Relaxed structures from a DFT study of the aqueous cleavage of the Si-O bond of Si(OH)3-OSiH3 (a cluster model of SiO2) by water (helped by H3PO4); 3 further explicit waters

They can include metastable forms and fragments. Learned potentials proposed many of the starting structures.

The reactants' complex (17 H, 12 O, 1 P and 2 Si atoms, singlet), relaxed in B3LYP-D4 in a continuum of water:
32
pbc="F F F"
O -1.518 -1.643 -0.892
Si 0.099 -1.849 -1.121
O 0.684 -2.671 0.147
O 0.776 -0.361 -1.262
O 0.358 -2.723 -2.456
Si 1.128 -2.951 -3.895
O -2.154 -0.896 1.759
O -0.351 1.819 -0.34
P -0.24 1.997 1.222
O -1.625 1.61 1.842
O -0.104 3.531 1.467
O 0.915 1.253 1.808
O 2.881 0.342 0.123
O 0.482 -1.359 2.48
O -1.968 5.104 0.614
H -2.044 -1.189 -1.567
H 0.66 -2.235 1.041
H 1.669 -0.191 -0.828
H 0.107 -3.19 -4.941
H 2.015 -4.132 -3.781
H 1.928 -1.751 -4.234
H -2.069 -1.173 0.82
H -1.323 -1.219 2.174
H 0.033 0.966 -0.717
H -1.875 0.61 1.789
H -0.853 4.13 1.122
H 3.363 -0.382 0.551
H 2.28 0.703 0.82
H 0.719 -0.41 2.329
H 0.939 -1.638 3.288
H -2.082 5.032 -0.348
H -2.834 4.865 0.984

The products' complex (17 H, 12 O, 1 P and 2 Si atoms, singlet), relaxed in B3LYP-D4 in a continuum of water:
32
pbc="F F F"
O -0.119 0.057 -2.807
Si 1.315 -0.518 -2.289
O 2.423 -0.477 -3.486
O 1.839 0.554 -1.143
O 0.262 -2.01 0.824
Si 1.312 -2.073 2.107
O -0.931 2.632 -2.374
O -1.463 -0.017 0.692
P -1.101 1.416 0.939
O -1.495 1.933 2.356
O -1.834 2.422 0.001
O 0.452 1.654 0.829
O 1.199 -2.025 -1.691
O -2.327 -0.865 -1.74
O -0.878 0.436 4.37
H -0.966 -0.359 -2.455
H 2.313 -1.049 -4.26
H 2.74 0.46 -0.797
H 2.175 -3.253 1.876
H 0.568 -2.227 3.383
H 2.142 -0.845 2.182
H -0.176 3.24 -2.4
H -0.563 1.742 -2.603
H -0.403 -1.263 0.8
H -1.247 1.324 3.135
H -1.465 2.511 -0.96
H -2.11 -0.596 -0.814
H 0.83 -2.111 -0.772
H 0.931 1.211 0.068
H -2.392 -1.832 -1.717
H -1.113 -0.496 4.227
H 0.082 0.428 4.52

An intermediate (17 H, 12 O, 1 P and 2 Si atoms, singlet), relaxed in B3LYP-D4 in a continuum of water:
32
pbc="F F F"
O -1.391 -2.346 -1.278
Si -0.673 -1.157 -0.385
O 0.58 -0.249 -0.994
O -0.791 -1.148 1.291
O -1.926 -0.023 -0.636
Si -3.236 0.04 -1.634
O 0.791 -2.51 -0.033
O 0.897 2.211 2.084
P 1.964 1.06 2.108
O 2.378 0.758 0.611
O 1.271 -0.242 2.67
O 3.135 1.425 2.926
O 3.338 -1.854 0.013
O -1.078 2.36 0.401
O 0.122 2.14 -2.116
H -0.887 -3.163 -1.399
H 0.329 0.577 -1.492
H -1.568 -0.665 1.616
H -4.241 -0.987 -1.268
H -2.842 -0.146 -3.052
H -3.836 1.386 -1.47
H 0.644 -3.074 0.744
H 1.762 -2.236 -0.007
H 0.128 2.19 1.422
H 1.665 0.384 -0.005
H 0.477 -0.597 2.166
H 3.324 -0.926 0.318
H 3.821 -2.341 0.7
H -1.507 1.513 0.126
H -1.789 2.929 0.735
H -0.525 2.196 -2.836
H -0.34 2.498 -1.328

An intermediate (17 H, 12 O, 1 P and 2 Si atoms, singlet), relaxed in B3LYP-D4 in a continuum of water:
32
pbc="F F F"
O -0.44 -0.55 -2.065
Si 1.07 -0.724 -1.286
O 1.829 0.276 -2.52
O 1.539 0.428 -0.125
O 0.253 -1.614 0.033
Si 0.797 -2.871 0.951
O -1.344 1.885 -2.003
O -1.778 -0.359 0.962
P -1.457 1.094 1.465
O -2.235 1.3 2.802
O -1.861 2.148 0.485
O 0.065 1.122 1.846
O 2.012 -2.074 -1.587
O -1.823 -0.519 4.601
O 0.956 2.837 -2.558
H -1.133 -1.121 -1.7
H 1.708 -0.047 -3.424
H 2.038 1.178 -0.482
H 0.738 -4.16 0.22
H -0.104 -2.958 2.129
H 2.183 -2.647 1.43
H -0.481 2.401 -2.234
H -1.065 0.908 -2.083
H -0.983 -0.895 0.598
H -2.068 0.594 3.516
H -1.555 2.03 -1.005
H -1.693 -1.377 4.163
H 2.711 -1.941 -2.244
H 0.699 0.855 1.086
H -0.996 -0.362 5.084
H 1.375 1.933 -2.615
H 1.046 3.23 -3.44

An intermediate (17 H, 12 O, 1 P and 2 Si atoms, singlet), relaxed in B3LYP-D4 in a continuum of water:
32
pbc="F F F"
O 1.647 0.247 -2.377
Si 1.171 -0.585 -0.947
O -0.433 -0.722 -1.384
O 1.627 0.708 0.027
O 0.689 -1.425 0.771
Si 1.37 -2.793 1.483
O 0.404 2.705 -2.592
O -1.212 -0.207 1.949
P -1.255 1.307 1.954
O 0.237 1.857 1.961
O -1.844 1.851 3.333
O -2.082 1.962 0.881
O 2.146 -1.92 -1.08
O -1.661 1.55 -1.567
O -2.339 -1.896 0.13
H 1.454 -0.205 -3.21
H -1.066 -1.258 -0.837
H 1.999 1.449 -0.475
H 0.685 -2.91 2.791
H 2.819 -2.594 1.687
H 1.099 -3.991 0.664
H 0.958 1.883 -2.571
H 0.867 3.345 -2.028
H -0.051 -0.938 1.293
H 0.811 1.423 1.261
H -1.458 1.443 4.127
H -1.24 0.623 -1.566
H 2.759 -1.922 -1.829
H -1.826 1.768 -0.559
H -0.914 2.148 -1.929
H -3.205 -1.642 -0.222
H -2.156 -1.261 0.861
